Relaxed point defects in SiNaBa3CaS4 (I-4)

Each is one defect in a periodic cell, named by the atoms that it adds and removes. Nearby atoms may have rearranged, and its site needn't be the most stable one. Unless it was free, the lattice is the bulk crystal's, which may come from another functional.

One S vacancy (Ba24Ca8Na8S31Si8, net moment 0.8 μB), relaxed in r2SCAN:
79
Lattice="0 0 12.3535 13.7673 0 12.3535 0 13.7673 12.3535" pbc="T T T"
Ba 1.981 0.616 4.554
S 2.269 0.666 7.642
Ba 3.598 3.463 7.578
S 0.718 4.854 7.643
S 6.279 1.876 7.832
Na 2.599 0.823 10.439
S 8.758 0.591 10.702
Ca 6.218 1.995 10.74
S 3.628 3.429 10.669
Ba 4.916 6.265 10.706
Ba 0.761 4.777 10.873
S 2.031 7.617 10.915
Si 1.163 0.327 13.224
Ba 8.98 0.753 13.821
S 6.149 2.046 13.832
Ba 3.273 3.4 13.751
S 4.632 6.201 13.815
Ca 2.156 7.494 13.948
S 10.342 3.606 14.036
Ba 7.495 4.896 13.984
S 0.584 5.082 13.989
Ba 6.294 8.845 13.991
S 3.426 10.097 14.053
Na 12.96 2.587 14.273
Na 0.887 11.217 14.316
Na 4.286 6.055 16.622
Na 9.488 7.718 16.599
S 3.234 3.468 16.837
S 11.9 6.324 16.836
S 1.843 7.52 16.843
Ca 0.656 4.9 16.911
S 8.934 0.727 17.053
Ba 6.121 2.114 17.069
S 13.107 2.289 17.062
Ba 10.298 3.599 17.135
Ba 3.485 10.171 17.147
S 0.66 11.475 17.09
S 4.84 13.041 17.052
Si 7.238 5.729 17.665
Si 6.545 8.052 17.667
Si 5.727 6.54 19.38
Si 8.049 7.235 19.383
Ba 10.145 10.315 19.927
Ba 11.639 6.105 19.989
Ba 2.145 7.634 20
S 13.045 8.924 20.033
Ca 8.878 0.658 20.143
Ba 13.154 1.984 20.153
S 10.307 3.248 20.214
S 3.451 10.514 20.231
Ba 0.622 11.813 20.191
S 7.479 11.888 20.186
Ca 4.883 13.11 20.152
Na 7.701 4.28 20.449
Na 6.055 9.483 20.46
Na 11.167 12.941 22.782
S 10.143 10.334 23.016
Ba 8.851 7.489 23.055
Ca 7.535 11.768 23.084
S 5.005 13.164 23.062
S 7.549 4.606 23.249
Ba 12.986 8.988 23.169
Ba 10.335 3.262 23.288
S 11.721 6.162 23.254
S 6.223 9.152 23.258
Ba 3.422 10.484 23.315
Si 13.41 1.108 23.858
Si 0.353 12.556 23.885
Si 12.61 13.384 25.597
Ba 10.442 10.383 26.086
S 9.211 7.546 26.156
S 7.629 11.698 26.188
Ba 4.784 12.997 26.177
Ca 11.678 6.07 26.297
S 10.568 10.297 29.174
Ba 11.796 13.166 29.252
Ba 7.648 11.661 29.427
Ca 13.107 8.912 29.497
S 11.498 13.103 32.343
